Relaxed structures from a DFT study of Rh(acac)(CO)2 adsorbed on Rh(111) precovered with 6.4 CH3 per nm²

They can include metastable forms and reference structures, such as a clean host or a free molecule. Learned potentials proposed many of the starting structures, and made any amorphous part.

A slab (C17H37O4Rh101), relaxed in rev-vdW-DF2 with the first 50 atoms held:
159
Lattice="13.4753 0 0 -6.7377 11.67 0 0 0 25" pbc="T T F"
Rh 0 1.556 6
Rh 2.695 1.556 6
Rh 5.39 1.556 6
Rh 8.085 1.556 6
Rh 10.78 1.556 6
Rh -1.347 3.89 6
Rh 1.348 3.89 6
Rh 4.043 3.89 6
Rh 6.738 3.89 6
Rh 9.433 3.89 6
Rh -2.695 6.224 6
Rh 0 6.224 6
Rh 2.695 6.224 6
Rh 5.39 6.224 6
Rh 8.085 6.224 6
Rh -4.043 8.558 6
Rh -1.347 8.558 6
Rh 1.348 8.558 6
Rh 4.043 8.558 6
Rh 6.738 8.558 6
Rh -5.39 10.892 6
Rh -2.695 10.892 6
Rh 0 10.892 6
Rh 2.695 10.892 6
Rh 5.39 10.892 6
Rh 1.348 0.778 8.2
Rh 4.043 0.778 8.2
Rh 6.738 0.778 8.2
Rh 9.433 0.778 8.2
Rh 12.128 0.778 8.2
Rh 0 3.112 8.2
Rh 2.695 3.112 8.2
Rh 5.39 3.112 8.2
Rh 8.085 3.112 8.2
Rh 10.78 3.112 8.2
Rh -1.347 5.446 8.2
Rh 1.348 5.446 8.2
Rh 4.043 5.446 8.2
Rh 6.738 5.446 8.2
Rh 9.433 5.446 8.2
Rh -2.695 7.78 8.2
Rh 0 7.78 8.2
Rh 2.695 7.78 8.2
Rh 5.39 7.78 8.2
Rh 8.085 7.78 8.2
Rh -4.043 10.114 8.2
Rh -1.347 10.114 8.2
Rh 1.348 10.114 8.2
Rh 4.043 10.114 8.2
Rh 6.738 10.114 8.2
Rh 1.355 6.992 10.348
Rh 2.699 9.342 10.346
Rh 5.393 0 10.395
Rh 8.093 0.011 10.354
Rh 10.786 0.012 10.393
Rh 1.343 2.331 10.36
Rh 4.047 2.333 10.36
Rh 6.732 2.341 10.38
Rh 9.427 2.346 10.366
Rh 12.125 2.329 10.362
Rh -2.693 4.668 10.371
Rh -0.013 4.653 10.387
Rh 2.691 4.67 10.382
Rh 5.395 4.672 10.382
Rh 8.1 4.657 10.415
Rh -4.04 7.003 10.366
Rh -1.345 6.998 10.358
Rh 4.042 6.999 10.368
Rh 6.745 7.012 10.359
Rh -5.381 9.336 10.397
Rh -2.697 9.333 10.38
Rh -0.012 9.331 10.364
Rh 5.403 9.346 10.375
Rh -4.05 11.665 10.392
Rh 6.734 11.657 10.391
Rh -0.035 1.525 12.512
Rh 10.768 1.549 12.531
Rh 2.676 1.55 12.534
Rh 8.066 1.59 12.509
Rh 4.064 3.915 12.494
Rh -2.687 6.25 12.506
Rh 0.027 6.212 12.491
Rh 8.092 6.231 12.508
Rh 1.359 8.532 12.478
Rh 4.01 8.567 12.487
Rh -2.694 10.872 12.513
Rh 0.007 10.901 12.542
Rh 5.369 1.529 12.648
Rh 1.375 3.86 12.594
Rh 5.389 6.237 12.552
Rh -4.018 8.546 12.638
Rh -1.31 8.534 12.627
Rh 6.727 8.538 12.596
Rh -5.403 10.887 12.633
Rh 2.646 10.91 12.571
Rh 5.33 10.882 12.648
Rh -1.3 3.9 12.698
Rh 6.704 3.878 12.662
Rh 9.406 3.912 12.743
Rh 2.693 6.237 12.665
C 1.97 2.965 14.413
C 6.293 7.391 14.36
C 1.531 10.95 14.38
H 2.507 1.973 14.489
H 5.451 6.649 14.519
H 0.413 10.819 14.499
C -1.182 4.338 14.563
C 9.491 4.421 14.597
C -0.693 8.354 14.622
C 5.159 1.03 14.673
C 6.394 3.933 14.73
C 2.667 6.4 14.742
C -3.875 8.372 14.718
C 4.855 10.616 14.673
C -5.328 11.207 14.695
Rh 10.844 2.926 14.818
H 7.194 6.939 14.803
H 0.4 8.327 14.78
H 4.724 0.03 14.854
H 8.511 0.245 14.85
H 2.62 3.691 14.925
H 5.974 8.267 14.95
H 4.281 9.694 14.869
H 1.962 10.108 14.945
H 0.758 0.382 14.961
H 1.033 2.814 14.972
H 5.328 3.818 14.979
H -3.368 7.441 15.004
H -1.122 7.432 15.038
H 2.881 7.437 15.05
H -4.299 11.402 15.032
H 4.278 11.476 15.033
H 6.161 1.069 15.122
H 4.516 1.788 15.141
H 6.768 4.885 15.118
H 1.676 6.097 15.113
H 8.586 8.377 15.132
H -3.315 9.236 15.096
H -1.105 9.235 15.138
H 6.973 3.106 15.166
H 3.44 5.735 15.158
H -5.692 10.283 15.161
H 5.82 10.564 15.191
O -0.676 4.975 15.424
O 9.138 5.143 15.467
O 9.397 2.023 15.975
O 12.306 2.009 15.962
C 9.604 1.41 17.087
C 12.106 1.411 17.08
H 0.393 0.206 17.224
H 7.852 0.189 17.197
C 10.855 1.124 17.65
C -0.114 0.995 17.8
C 8.348 0.973 17.792
H 0.576 1.85 17.852
H 7.65 1.821 17.855
H 10.857 0.613 18.611
H -0.322 0.623 18.81
H 8.551 0.581 18.795

A slab (C17H37O4Rh101), relaxed in rev-vdW-DF2 with the first 50 atoms held:
159
Lattice="13.4753 0 0 -6.7377 11.67 0 0 0 25" pbc="T T F"
Rh 0 1.556 6
Rh 2.695 1.556 6
Rh 5.39 1.556 6
Rh 8.085 1.556 6
Rh 10.78 1.556 6
Rh -1.347 3.89 6
Rh 1.348 3.89 6
Rh 4.043 3.89 6
Rh 6.738 3.89 6
Rh 9.433 3.89 6
Rh -2.695 6.224 6
Rh 0 6.224 6
Rh 2.695 6.224 6
Rh 5.39 6.224 6
Rh 8.085 6.224 6
Rh -4.043 8.558 6
Rh -1.347 8.558 6
Rh 1.348 8.558 6
Rh 4.043 8.558 6
Rh 6.738 8.558 6
Rh -5.39 10.892 6
Rh -2.695 10.892 6
Rh 0 10.892 6
Rh 2.695 10.892 6
Rh 5.39 10.892 6
Rh 1.348 0.778 8.2
Rh 4.043 0.778 8.2
Rh 6.738 0.778 8.2
Rh 9.433 0.778 8.2
Rh 12.128 0.778 8.2
Rh 0 3.112 8.2
Rh 2.695 3.112 8.2
Rh 5.39 3.112 8.2
Rh 8.085 3.112 8.2
Rh 10.78 3.112 8.2
Rh -1.347 5.446 8.2
Rh 1.348 5.446 8.2
Rh 4.043 5.446 8.2
Rh 6.738 5.446 8.2
Rh 9.433 5.446 8.2
Rh -2.695 7.78 8.2
Rh 0 7.78 8.2
Rh 2.695 7.78 8.2
Rh 5.39 7.78 8.2
Rh 8.085 7.78 8.2
Rh -4.043 10.114 8.2
Rh -1.347 10.114 8.2
Rh 1.348 10.114 8.2
Rh 4.043 10.114 8.2
Rh 6.738 10.114 8.2
Rh 0.004 4.66 10.347
Rh 1.345 7.004 10.347
Rh 6.741 7.001 10.337
Rh 0.011 0.002 10.382
Rh 10.789 0.007 10.36
Rh -1.342 2.324 10.383
Rh 1.351 2.328 10.394
Rh 4.043 2.338 10.375
Rh 6.731 2.337 10.37
Rh 9.443 2.333 10.358
Rh -2.696 4.683 10.396
Rh 2.713 4.662 10.373
Rh 5.393 4.665 10.394
Rh 8.079 4.668 10.373
Rh -4.035 7.003 10.371
Rh -1.342 7.002 10.378
Rh 4.044 6.997 10.388
Rh -5.38 9.337 10.398
Rh -2.691 9.338 10.372
Rh -0.017 9.334 10.404
Rh 2.705 9.331 10.353
Rh 5.395 9.337 10.371
Rh -4.045 11.664 10.376
Rh -1.344 11.664 10.37
Rh 1.339 11.663 10.359
Rh 2.685 1.559 12.548
Rh 5.397 1.558 12.539
Rh 8.091 1.552 12.483
Rh -1.362 3.86 12.506
Rh 1.365 3.883 12.531
Rh 9.433 3.891 12.515
Rh 0.019 6.201 12.525
Rh 2.704 6.236 12.544
Rh 8.074 6.233 12.55
Rh -4.03 8.575 12.53
Rh 1.374 8.584 12.497
Rh 2.707 10.891 12.49
Rh 5.382 10.905 12.507
Rh 10.758 1.541 12.644
Rh 0.003 1.577 12.645
Rh 6.772 3.859 12.624
Rh 5.389 6.226 12.55
Rh 4.021 8.58 12.644
Rh 6.734 8.553 12.55
Rh -5.422 10.864 12.642
Rh -2.692 10.889 12.55
Rh 4.075 3.901 12.67
Rh -2.698 6.184 12.707
Rh -1.298 8.574 12.715
Rh 0.047 10.917 12.653
C 4.042 0.743 14.194
C 1.306 5.468 14.207
C 6.692 7.032 14.195
H 4.938 1.247 14.63
H 3.151 1.275 14.613
C 7.423 3.73 14.618
H 1.351 4.436 14.622
C -2.453 5.86 14.582
H 2.191 6.015 14.62
H 5.806 6.476 14.603
H 7.603 6.542 14.623
C -0.844 8.261 14.559
H -2.711 11.38 14.63
C 10.352 1.463 14.692
C 0.044 2.013 14.694
H 0.417 5.942 14.677
H 6.648 8.051 14.653
C 3.799 8.692 14.719
C -5.657 10.618 14.701
C 0.349 11.205 14.702
C 4.087 3.943 14.758
H 8.504 3.904 14.787
Rh -2.804 7.856 14.839
H 7.231 0.599 14.946
H 9.279 1.377 14.916
H -0.507 2.932 14.945
H 1.082 2.101 15.048
H 7.168 2.74 15.025
H 2.765 8.936 15.006
H -5.209 9.665 15.011
H 1.228 10.636 15.038
H 6.755 10.64 14.987
H 10.872 0.585 15.105
H 10.746 2.39 15.133
H 4.929 3.358 15.146
H 3.144 3.515 15.128
H 4.173 4.98 15.117
H 4.477 9.472 15.102
H -0.441 1.156 15.179
H 6.864 4.506 15.159
H 4.068 7.718 15.156
H -0.55 10.83 15.21
H -5.133 11.452 15.189
O -2.207 5.075 15.435
O -0.006 8.23 15.397
O 9.143 7.159 16.047
O -2.749 9.578 15.989
H 3.279 0.248 17.145
C 8.714 7.701 17.128
C -3.382 9.781 17.088
H 6.701 6.993 17.225
C -4.323 8.919 17.668
C 7.626 6.923 17.821
C -3.06 11.092 17.756
H -1.969 11.222 17.803
H 7.905 5.861 17.865
H -4.775 9.236 18.606
H 7.423 7.301 18.83
H -3.488 11.16 18.763

A slab (C17H37O4Rh101), relaxed in rev-vdW-DF2 with the first 50 atoms held:
159
Lattice="13.4753 0 0 -6.7377 11.67 0 0 0 25" pbc="T T F"
Rh 0 1.556 6
Rh 2.695 1.556 6
Rh 5.39 1.556 6
Rh 8.085 1.556 6
Rh 10.78 1.556 6
Rh -1.347 3.89 6
Rh 1.348 3.89 6
Rh 4.043 3.89 6
Rh 6.738 3.89 6
Rh 9.433 3.89 6
Rh -2.695 6.224 6
Rh 0 6.224 6
Rh 2.695 6.224 6
Rh 5.39 6.224 6
Rh 8.085 6.224 6
Rh -4.043 8.558 6
Rh -1.347 8.558 6
Rh 1.348 8.558 6
Rh 4.043 8.558 6
Rh 6.738 8.558 6
Rh -5.39 10.892 6
Rh -2.695 10.892 6
Rh 0 10.892 6
Rh 2.695 10.892 6
Rh 5.39 10.892 6
Rh 1.348 0.778 8.2
Rh 4.043 0.778 8.2
Rh 6.738 0.778 8.2
Rh 9.433 0.778 8.2
Rh 12.128 0.778 8.2
Rh 0 3.112 8.2
Rh 2.695 3.112 8.2
Rh 5.39 3.112 8.2
Rh 8.085 3.112 8.2
Rh 10.78 3.112 8.2
Rh -1.347 5.446 8.2
Rh 1.348 5.446 8.2
Rh 4.043 5.446 8.2
Rh 6.738 5.446 8.2
Rh 9.433 5.446 8.2
Rh -2.695 7.78 8.2
Rh 0 7.78 8.2
Rh 2.695 7.78 8.2
Rh 5.39 7.78 8.2
Rh 8.085 7.78 8.2
Rh -4.043 10.114 8.2
Rh -1.347 10.114 8.2
Rh 1.348 10.114 8.2
Rh 4.043 10.114 8.2
Rh 6.738 10.114 8.2
Rh 10.784 0.006 10.375
Rh -1.343 2.329 10.381
Rh 1.348 2.339 10.374
Rh 4.037 2.33 10.369
Rh 6.74 2.34 10.372
Rh 9.443 2.335 10.358
Rh -2.694 4.671 10.362
Rh 0.01 4.661 10.361
Rh 2.7 4.669 10.362
Rh 5.396 4.666 10.385
Rh 8.078 4.671 10.386
Rh -4.037 6.995 10.376
Rh -1.353 6.998 10.365
Rh 1.35 7.006 10.363
Rh 4.052 7 10.384
Rh 6.732 6.993 10.376
Rh -5.389 9.338 10.373
Rh -2.701 9.336 10.383
Rh 0.005 9.326 10.358
Rh 2.693 9.328 10.376
Rh 5.396 9.33 10.372
Rh -4.036 11.664 10.371
Rh -1.348 11.661 10.367
Rh 1.357 11.666 10.372
Rh 6.735 11.667 10.374
Rh 5.386 1.548 12.519
Rh 8.081 1.539 12.514
Rh -1.339 3.888 12.502
Rh 4.048 3.873 12.515
Rh 9.436 3.892 12.499
Rh -0.001 6.221 12.497
Rh 2.694 6.228 12.502
Rh 4.04 8.544 12.545
Rh -1.346 8.553 12.502
Rh 0.013 10.895 12.508
Rh -0.01 1.569 12.553
Rh 2.716 1.56 12.56
Rh 1.36 3.929 12.647
Rh 8.087 6.205 12.556
Rh -4.025 8.558 12.55
Rh 6.742 8.551 12.559
Rh -5.384 10.901 12.554
Rh -2.654 10.873 12.645
Rh 2.681 10.899 12.563
Rh 5.384 10.889 12.554
Rh 10.775 1.593 12.651
Rh 6.752 3.861 12.652
Rh -2.663 6.199 12.658
Rh 5.359 6.201 12.659
Rh 1.315 8.536 12.658
C 1.33 0.77 14.198
C 8.079 7.81 14.206
C 4.035 10.144 14.209
H 0.45 1.32 14.624
H 2.238 1.269 14.627
H 8.101 6.781 14.643
H -4.493 8.336 14.612
H 4.022 9.118 14.645
H 3.146 10.673 14.643
H 4.932 10.659 14.641
C 10.713 1.827 14.723
C 7.042 3.457 14.684
C 1.371 4.195 14.712
C -2.469 6.06 14.73
C 5.063 6.143 14.728
H 7.193 8.325 14.658
C 1.13 8.395 14.731
C -2.361 10.67 14.701
H -5.441 11.417 14.661
H 7.475 2.461 14.88
H 10.78 2.893 14.992
H 1.387 5.261 14.991
H 4.421 5.29 14.998
H -1.544 5.53 15.009
H 0.235 7.82 15.013
H -1.886 9.707 14.956
H 9.765 1.417 15.104
H 0.463 3.722 15.12
H 2.267 3.698 15.116
H 7.712 4.224 15.105
H 10.139 5.51 15.131
H -2.445 7.077 15.15
H 4.592 7.071 15.084
H 2.025 7.892 15.131
H 1.052 9.414 15.141
H -1.717 11.489 15.057
H 11.558 1.279 15.168
H 6.05 3.518 15.155
H 6.047 6.022 15.202
H -3.343 10.732 15.192
H 4.384 1.987 16.297
H 11.849 2.787 17.097
C 4.061 2.108 17.346
O 5.324 8.953 17.282
C 6.255 9.631 17.332
O 2.668 0.218 17.443
O -3.978 8.282 17.403
C -4.658 9.212 17.379
Rh -5.729 10.717 17.4
O -0.169 0.699 17.529
C 2.693 1.502 17.501
H 4.075 3.176 17.593
C 0.24 1.912 17.677
C 1.576 2.333 17.659
H 1.76 3.403 17.738
H -0.484 3.951 17.847
C -0.858 2.921 17.871
H 4.787 1.566 17.967
H -1.345 2.738 18.842

A slab (C17H37O4Rh101), relaxed in rev-vdW-DF2 with the first 50 atoms held:
159
Lattice="13.4753 0 0 -6.7377 11.67 0 0 0 30" pbc="T T F"
Rh 0 1.556 6
Rh 2.695 1.556 6
Rh 5.39 1.556 6
Rh 8.085 1.556 6
Rh 10.78 1.556 6
Rh -1.347 3.89 6
Rh 1.348 3.89 6
Rh 4.043 3.89 6
Rh 6.738 3.89 6
Rh 9.433 3.89 6
Rh -2.695 6.224 6
Rh 0 6.224 6
Rh 2.695 6.224 6
Rh 5.39 6.224 6
Rh 8.085 6.224 6
Rh -4.043 8.558 6
Rh -1.347 8.558 6
Rh 1.348 8.558 6
Rh 4.043 8.558 6
Rh 6.738 8.558 6
Rh -5.39 10.892 6
Rh -2.695 10.892 6
Rh 0 10.892 6
Rh 2.695 10.892 6
Rh 5.39 10.892 6
Rh 1.348 0.778 8.2
Rh 4.043 0.778 8.2
Rh 6.738 0.778 8.2
Rh 9.433 0.778 8.2
Rh 12.128 0.778 8.2
Rh 0 3.112 8.2
Rh 2.695 3.112 8.2
Rh 5.39 3.112 8.2
Rh 8.085 3.112 8.2
Rh 10.78 3.112 8.2
Rh -1.347 5.446 8.2
Rh 1.348 5.446 8.2
Rh 4.043 5.446 8.2
Rh 6.738 5.446 8.2
Rh 9.433 5.446 8.2
Rh -2.695 7.78 8.2
Rh 0 7.78 8.2
Rh 2.695 7.78 8.2
Rh 5.39 7.78 8.2
Rh 8.085 7.78 8.2
Rh -4.043 10.114 8.2
Rh -1.347 10.114 8.2
Rh 1.348 10.114 8.2
Rh 4.043 10.114 8.2
Rh 6.738 10.114 8.2
Rh 2.695 0.008 10.375
Rh 5.398 0.004 10.361
Rh 13.471 0.003 10.361
Rh -1.342 2.338 10.38
Rh 1.342 2.331 10.374
Rh 4.052 2.334 10.371
Rh 6.733 2.333 10.364
Rh 9.434 2.343 10.365
Rh 0.005 4.664 10.373
Rh 2.698 4.675 10.373
Rh 5.388 4.676 10.386
Rh 8.088 4.668 10.361
Rh 10.777 4.663 10.376
Rh -4.035 6.995 10.368
Rh -1.344 7.009 10.376
Rh 1.345 6.999 10.375
Rh 4.055 7 10.372
Rh 6.736 7.004 10.386
Rh -2.684 9.336 10.366
Rh 0.005 9.331 10.383
Rh 2.698 9.342 10.379
Rh 5.393 9.326 10.384
Rh 8.082 9.332 10.372
Rh 1.357 11.664 10.362
Rh 4.041 11.668 10.362
Rh 8.086 1.555 12.498
Rh 10.78 1.563 12.504
Rh -1.351 3.874 12.549
Rh 4.061 3.888 12.544
Rh 6.742 3.89 12.502
Rh 8.099 6.235 12.511
Rh -4.031 8.556 12.514
Rh -5.376 10.897 12.518
Rh -2.698 10.895 12.513
Rh 0.004 10.893 12.504
Rh 5.383 10.893 12.502
Rh 2.698 1.538 12.556
Rh 5.423 1.538 12.649
Rh 1.354 3.884 12.555
Rh -2.708 6.235 12.565
Rh -0.007 6.22 12.553
Rh 2.704 6.233 12.556
Rh 1.338 8.57 12.554
Rh 4.059 8.567 12.553
Rh 6.759 8.584 12.646
Rh -0.028 1.528 12.659
Rh 9.399 3.874 12.658
Rh 5.423 6.207 12.658
Rh -1.349 8.601 12.662
Rh 2.701 10.931 12.661
C 2.68 3.096 14.211
C -1.354 5.448 14.213
C 2.672 7.769 14.218
H 2.654 2.062 14.641
H 1.794 3.628 14.644
H 3.584 3.587 14.642
H -1.372 4.41 14.633
H -0.451 5.949 14.646
H 1.778 8.29 14.644
H 3.563 8.299 14.636
C -0.201 1.375 14.734
C 5.671 1.479 14.72
C 9.214 3.723 14.731
H -2.238 5.973 14.656
C 5.622 5.984 14.727
H 2.683 6.742 14.664
C -1.376 8.819 14.738
C 6.983 9.025 14.675
C 2.717 11.152 14.735
H 7.582 9.933 14.861
H 9.44 0.545 15.023
H 6.586 0.934 14.999
H 12.291 0.973 15.022
H 8.297 3.181 15.01
H 6.676 5.817 15.001
H -1.247 9.874 15.026
H 0.59 0.707 15.109
H 4.796 0.97 15.15
H 5.737 2.512 15.098
H 10.089 3.18 15.121
H 5.022 5.134 15.085
H 7.486 8.159 15.13
H -2.347 8.455 15.106
H 5.984 9.165 15.118
H 1.824 10.653 15.144
H 3.63 10.681 15.133
H -0.076 2.377 15.171
H 9.18 4.74 15.151
H 5.268 6.911 15.199
H -0.563 8.218 15.173
O -3.773 11.145 16.325
O -3.994 6.982 16.979
C -4.138 10.463 17.18
C -4.295 7.915 17.586
Rh -4.771 9.41 18.555
O -5.31 11.083 19.578
O 7.987 8.254 20.066
H -0.079 1.369 20.484
C -5.898 11.123 20.717
C 7.419 8.672 21.139
C 0.552 0.844 21.216
H 1.495 1.406 21.288
H 6.221 6.948 21.544
C 7.205 10.012 21.488
C 6.96 7.575 22.064
H 0.053 0.844 22.192
H 7.813 6.927 22.312
H 6.707 10.208 22.436
H 6.518 7.967 22.986
